Relaxed structures: P6/mmm AlB2(0001) on P63/mmc Os(0001)

7 cells of AlB2(0001) on 9 of Os(0001), with [1-540] along [11-20]; the film is strained by +3.5% and +3.5% in the plane and +0.0% along its normal. The learned potential PET-MAD placed the film on the substrate, for up to three pairs of terminations. DFT then relaxed up to 6 Å on each side of the interface, with the rest of the substrate held and the rest of the film rigid, and the same atoms of each slab alone.

The interface (28 Al, 56 B and 54 Os atoms), relaxed in r2SCAN+rVV10:
138
Lattice="8.1854 0 0 -4.0927 7.0887 0 0 0 38.4" pbc="T T F"
Os 0.004 1.578 7.093
Os 2.732 1.578 7.093
Os 5.46 1.578 7.093
Os -1.361 3.941 7.093
Os 1.368 3.941 7.093
Os 4.096 3.941 7.093
Os -2.725 6.303 7.093
Os 0.004 6.303 7.093
Os 2.732 6.303 7.093
Os 1.367 0.789 9.18
Os 4.096 0.789 9.18
Os 6.824 0.789 9.18
Os 0.003 3.152 9.18
Os 2.731 3.152 9.18
Os 5.46 3.152 9.18
Os -1.361 5.515 9.18
Os 1.367 5.515 9.18
Os 4.096 5.515 9.18
Os 0.001 1.576 11.36
Os 2.729 1.576 11.36
Os 5.457 1.576 11.36
Os -1.364 3.938 11.36
Os 1.365 3.938 11.36
Os 4.093 3.938 11.36
Os -2.728 6.301 11.36
Os 0.001 6.301 11.36
Os 2.729 6.301 11.36
Os 1.384 0.779 13.559
Os 4.114 0.78 13.559
Os 6.839 0.776 13.562
Os 0.02 3.142 13.562
Os 2.745 3.145 13.562
Os 5.476 3.142 13.56
Os -1.341 5.502 13.558
Os 1.384 5.502 13.563
Os 4.11 5.501 13.564
Os 0.013 1.567 15.68
Os 2.743 1.575 15.676
Os 5.472 1.57 15.69
Os -1.349 3.93 15.693
Os 1.374 3.936 15.692
Os 4.104 3.928 15.688
Os -2.709 6.296 15.67
Os 0.02 6.302 15.682
Os 2.737 6.293 15.684
Os 1.391 0.78 17.76
Os 4.096 0.805 17.796
Os 6.854 0.783 17.794
Os 0.019 3.124 17.805
Os 2.734 3.13 17.81
Os 5.469 3.149 17.846
Os -1.348 5.521 17.779
Os 4.129 5.512 17.78
Os 1.369 5.512 17.854
Al 6.84 2.304 19.837
Al -2.717 4.924 19.828
Al 2.853 6.334 19.806
Al 3.971 2.3 19.928
Al 1.344 3.874 19.886
Al -0.158 6.395 19.864
Al 1.145 0.961 20.204
B 2.298 2.393 21.74
B 0.549 2.742 21.749
B 5.209 3.434 21.726
B 1.125 5.794 21.735
B 4.636 0.388 21.751
B 2.876 0.709 21.763
B -0.62 1.395 21.783
B 5.792 1.735 21.769
B 3.464 3.753 21.757
B -0.03 4.439 21.756
B -1.787 4.762 21.796
B 2.88 5.437 21.802
B -2.378 6.453 21.783
B 4.057 6.789 21.785
Al 6.378 0.054 23.303
Al 4.043 2.083 23.32
Al -1.225 3.089 23.303
Al 1.705 4.111 23.316
Al 4.631 5.105 23.311
Al -0.619 6.123 23.314
Al 1.143 1.06 23.365
B 4.637 0.391 25.001
B 2.883 0.729 25.003
B -0.625 1.404 25.001
B 5.806 1.741 25.003
B 2.298 2.417 25.001
B 0.544 2.754 25.003
B 5.221 3.43 25.001
B 3.468 3.767 25.003
B -0.041 4.442 25.001
B -1.794 4.78 25.003
B 2.883 5.455 25.001
B 1.129 5.792 25.003
B -2.379 6.468 25.001
B 4.052 6.805 25.003
Al 6.39 0.055 26.631
Al 1.128 1.068 26.631
Al 4.051 2.08 26.631
Al -1.211 3.093 26.631
Al 1.712 4.106 26.631
Al 4.636 5.119 26.631
Al -0.626 6.131 26.631
B 4.648 0.391 28.233
B 2.893 0.729 28.232
B -0.614 1.403 28.233
B 5.817 1.741 28.232
B 2.309 2.416 28.233
B 0.555 2.754 28.232
B 5.233 3.429 28.233
B 3.478 3.767 28.232
B -0.029 4.441 28.233
B -1.784 4.779 28.232
B 2.894 5.454 28.233
B 1.139 5.792 28.232
B -2.368 6.467 28.233
B 4.063 6.805 28.232
Al 6.404 0.071 29.989
Al 1.142 1.083 29.989
Al 4.065 2.096 29.989
Al -1.197 3.109 29.989
Al 1.727 4.121 29.989
Al 4.65 5.134 29.989
Al -0.612 6.147 29.989
B 4.651 0.41 31.47
B 2.898 0.748 31.467
B -0.611 1.423 31.47
B 5.821 1.761 31.467
B 2.312 2.436 31.47
B 0.559 2.774 31.467
B 5.236 3.448 31.47
B 3.483 3.786 31.467
B -0.026 4.461 31.47
B -1.779 4.799 31.467
B 2.897 5.474 31.47
B 1.144 5.812 31.467
B -2.365 6.486 31.47
B 4.067 6.824 31.467

The strained slab of P6/mmm AlB2(0001) alone (28 Al and 56 B atoms), relaxed in r2SCAN+rVV10:
84
Lattice="8.1854 0 0 -4.0927 7.0887 0 0 0 25.6" pbc="T T F"
Al -1.933 5.584 6.808
Al 3.481 6.098 6.804
Al 0.711 6.614 6.808
Al 1.169 1.123 7.373
Al 4.057 2.097 7.397
Al -1.187 3.011 7.397
Al 1.7 3.983 7.373
B 4.657 0.375 8.998
B -0.607 1.384 9.029
B 3.476 3.723 9.03
B -1.789 4.732 8.998
B 2.897 5.416 9.001
B 1.126 5.757 8.999
B -2.349 6.438 8.999
B 4.065 6.78 9.001
B 2.897 0.715 9.056
B 5.838 1.723 9.056
B 2.308 2.38 9.109
B 0.56 2.726 9.11
B 5.216 3.384 9.055
B -0.027 4.392 9.055
Al 4.654 5.109 10.534
Al -0.612 6.098 10.539
Al 2.307 7.087 10.534
Al 1.144 1.006 10.632
Al 4.081 2.043 10.631
Al -1.213 3.064 10.631
Al 1.723 4.101 10.632
B 4.647 0.357 12.281
B 2.894 0.694 12.283
B -0.614 1.37 12.281
B 5.817 1.707 12.283
B 2.309 2.382 12.281
B 0.555 2.72 12.283
B 5.232 3.395 12.281
B 3.479 3.732 12.283
B -0.03 4.408 12.281
B -1.783 4.745 12.283
B 2.893 5.42 12.281
B 1.14 5.758 12.283
B -2.368 6.433 12.281
B 4.063 6.77 12.283
Al 6.401 0.021 13.911
Al 1.139 1.033 13.911
Al 4.062 2.046 13.911
Al -1.2 3.059 13.911
Al 1.723 4.071 13.911
Al 4.647 5.084 13.911
Al -0.615 6.097 13.911
B 4.659 0.356 15.514
B 2.904 0.694 15.512
B -0.603 1.369 15.514
B 5.828 1.707 15.512
B 2.32 2.381 15.514
B 0.566 2.719 15.512
B 5.244 3.394 15.514
B 3.489 3.732 15.512
B -0.018 4.407 15.514
B -1.773 4.745 15.512
B 2.905 5.419 15.514
B 1.15 5.757 15.512
B -2.357 6.432 15.514
B 4.074 6.77 15.512
Al 6.415 0.036 17.269
Al 1.153 1.049 17.269
Al 4.076 2.061 17.269
Al -1.186 3.074 17.269
Al 1.738 4.087 17.269
Al 4.661 5.099 17.269
Al -0.601 6.112 17.269
B 2.909 0.714 18.747
B 5.832 1.726 18.747
B 0.57 2.739 18.747
B 3.494 3.752 18.747
B -1.768 4.764 18.747
B 1.155 5.777 18.747
B 4.078 6.79 18.747
B 4.662 0.376 18.75
B -0.6 1.388 18.75
B 2.323 2.401 18.75
B 5.247 3.414 18.75
B -0.015 4.426 18.75
B 2.908 5.439 18.75
B -2.354 6.452 18.75

The interface (28 Al, 56 B and 54 Os atoms), relaxed in r2SCAN+rVV10:
138
Lattice="8.1854 0 0 -4.0927 7.0887 0 0 0 38.4" pbc="T T F"
Os 0.004 1.578 7.178
Os 2.732 1.578 7.178
Os 5.46 1.578 7.178
Os -1.361 3.941 7.178
Os 1.368 3.941 7.178
Os 4.096 3.941 7.178
Os -2.725 6.303 7.178
Os 0.004 6.303 7.178
Os 2.732 6.303 7.178
Os 1.367 0.789 9.264
Os 4.096 0.789 9.264
Os 6.824 0.789 9.264
Os 0.003 3.152 9.264
Os 2.731 3.152 9.264
Os 5.46 3.152 9.264
Os -1.361 5.515 9.264
Os 1.367 5.515 9.264
Os 4.096 5.515 9.264
Os 0.001 1.576 11.445
Os 2.729 1.576 11.445
Os 5.457 1.576 11.445
Os -1.364 3.938 11.445
Os 1.365 3.938 11.445
Os 4.093 3.938 11.445
Os -2.728 6.301 11.445
Os 0.001 6.301 11.445
Os 2.729 6.301 11.445
Os 1.38 0.776 13.638
Os 4.111 0.777 13.641
Os 6.84 0.781 13.638
Os 0.019 3.14 13.637
Os 2.744 3.141 13.639
Os 5.475 3.138 13.639
Os -1.348 5.506 13.64
Os 1.382 5.5 13.642
Os 4.113 5.505 13.638
Os 0.012 1.573 15.772
Os 2.738 1.565 15.772
Os 5.468 1.566 15.779
Os -1.351 3.935 15.77
Os 1.372 3.932 15.783
Os 4.103 3.934 15.766
Os -2.716 6.296 15.777
Os 0.01 6.295 15.786
Os 2.735 6.302 15.768
Os 6.851 0.748 17.893
Os 1.405 0.798 17.896
Os 4.164 0.781 17.884
Os 2.765 3.129 17.871
Os -0.033 3.163 17.899
Os 5.466 3.159 17.866
Os 1.372 5.451 17.883
Os 4.083 5.499 17.865
Os -1.39 5.551 17.886
B 0.015 1.566 19.791
B 0.014 6.292 19.77
B 5.302 0.559 19.86
B 4.672 2.249 19.876
B 2.363 4.284 19.876
B 0.591 4.58 19.855
B -2.905 5.262 19.87
B -1.755 6.65 19.86
B 7.045 0.23 20.011
B 1.749 1.234 20.01
B 2.919 2.603 20.015
B -0.565 3.236 20.02
B 5.855 3.565 20.011
B 3.554 5.623 20.013
Al 3.52 0.86 21.363
Al 6.431 1.895 21.407
Al 1.183 2.931 21.404
Al 4.107 3.934 21.412
Al -1.127 4.959 21.362
Al 1.743 5.972 21.361
Al -3.478 6.956 21.403
B 7.026 0.206 23.09
B 5.276 0.542 23.091
B 1.778 1.227 23.091
B 0.013 1.554 23.121
B 4.693 2.235 23.109
B 2.938 2.567 23.102
B -0.575 3.249 23.093
B 5.867 3.589 23.101
B 2.35 4.266 23.109
B 0.596 4.601 23.088
B -2.9 5.282 23.11
B 3.513 5.606 23.096
B 0.015 6.286 23.088
B -1.73 6.623 23.086
Al 3.52 0.884 24.713
Al 6.443 1.897 24.713
Al 1.181 2.91 24.713
Al 4.105 3.922 24.713
Al -1.157 4.935 24.713
Al 1.766 5.948 24.713
Al -3.496 6.961 24.713
B 7.029 0.208 26.347
B 5.275 0.545 26.349
B 1.767 1.221 26.347
B 0.013 1.558 26.349
B 4.69 2.233 26.347
B 2.936 2.571 26.349
B -0.572 3.246 26.347
B 5.86 3.583 26.349
B 2.352 4.259 26.347
B 0.598 4.596 26.349
B -2.911 5.271 26.347
B 3.521 5.609 26.349
B 0.013 6.284 26.347
B -1.741 6.622 26.349
Al 3.519 0.887 27.966
Al 6.442 1.9 27.966
Al 1.18 2.912 27.966
Al 4.103 3.925 27.966
Al -1.159 4.938 27.966
Al 1.765 5.95 27.966
Al -3.497 6.963 27.966
B 7.039 0.209 29.573
B 5.284 0.548 29.574
B 1.777 1.222 29.573
B 0.022 1.561 29.574
B 4.701 2.235 29.573
B 2.946 2.574 29.574
B -0.561 3.248 29.573
B 5.869 3.586 29.574
B 2.362 4.26 29.573
B 0.607 4.599 29.574
B -2.9 5.273 29.573
B 3.53 5.612 29.574
B 0.023 6.286 29.573
B -1.732 6.624 29.574
Al 3.533 0.889 31.275
Al 6.456 1.901 31.275
Al 1.194 2.914 31.275
Al 4.117 3.927 31.275
Al -1.145 4.939 31.275
Al 1.778 5.952 31.275
Al -3.484 6.965 31.275

The strained slab of P6/mmm AlB2(0001) alone (28 Al and 56 B atoms), relaxed in r2SCAN+rVV10:
84
Lattice="8.1854 0 0 -4.0927 7.0887 0 0 0 25.6" pbc="T T F"
B 5.213 0.503 7.056
B 3.456 0.846 7.099
B -0.049 1.516 7.056
B 6.379 1.858 7.099
B 2.874 2.529 7.056
B 1.117 2.871 7.099
B 5.798 3.541 7.056
B 4.041 3.884 7.099
B 0.536 4.554 7.056
B -1.221 4.897 7.099
B 3.459 5.567 7.056
B 1.702 5.909 7.099
B -1.803 6.579 7.056
B -3.56 6.922 7.099
Al 6.965 0.167 8.395
Al 1.703 1.18 8.395
Al 4.627 2.193 8.395
Al -0.636 3.205 8.395
Al 2.288 4.218 8.395
Al -2.974 5.231 8.395
Al -0.051 6.243 8.395
B 7.03 0.219 10.512
B 5.278 0.561 10.459
B 1.768 1.231 10.512
B 0.015 1.575 10.459
B 4.691 2.244 10.512
B 2.939 2.587 10.459
B -0.571 3.257 10.512
B 5.862 3.6 10.459
B 2.353 4.269 10.512
B 0.601 4.612 10.459
B -2.909 5.282 10.512
B 3.524 5.625 10.459
B 0.014 6.294 10.512
B -1.738 6.638 10.459
Al 3.512 0.886 11.981
Al 6.435 1.899 11.981
Al 1.173 2.911 11.981
Al 4.096 3.924 11.981
Al -1.166 4.937 11.981
Al 1.758 5.949 11.981
Al -3.504 6.962 11.981
B 7.02 0.21 13.615
B 5.267 0.547 13.617
B 1.758 1.222 13.615
B 0.005 1.56 13.617
B 4.682 2.235 13.615
B 2.928 2.572 13.617
B -0.58 3.248 13.615
B 5.851 3.585 13.617
B 2.343 4.26 13.615
B 0.589 4.598 13.617
B -2.919 5.273 13.615
B 3.513 5.61 13.617
B 0.004 6.286 13.615
B -1.749 6.623 13.617
Al 3.51 0.888 15.234
Al 6.434 1.901 15.234
Al 1.171 2.914 15.234
Al 4.095 3.926 15.234
Al -1.167 4.939 15.234
Al 1.756 5.952 15.234
Al -3.506 6.964 15.234
B 7.031 0.211 16.841
B 5.276 0.55 16.842
B 1.769 1.224 16.841
B 0.014 1.562 16.842
B 4.692 2.236 16.841
B 2.937 2.575 16.842
B -0.57 3.249 16.841
B 5.86 3.588 16.842
B 2.354 4.262 16.841
B 0.598 4.6 16.842
B -2.908 5.274 16.841
B 3.522 5.613 16.842
B 0.015 6.287 16.841
B -1.74 6.626 16.842
Al 3.524 0.89 18.543
Al 6.447 1.903 18.543
Al 1.185 2.915 18.543
Al 4.109 3.928 18.543
Al -1.153 4.941 18.543
Al 1.77 5.953 18.543
Al -3.492 6.966 18.543
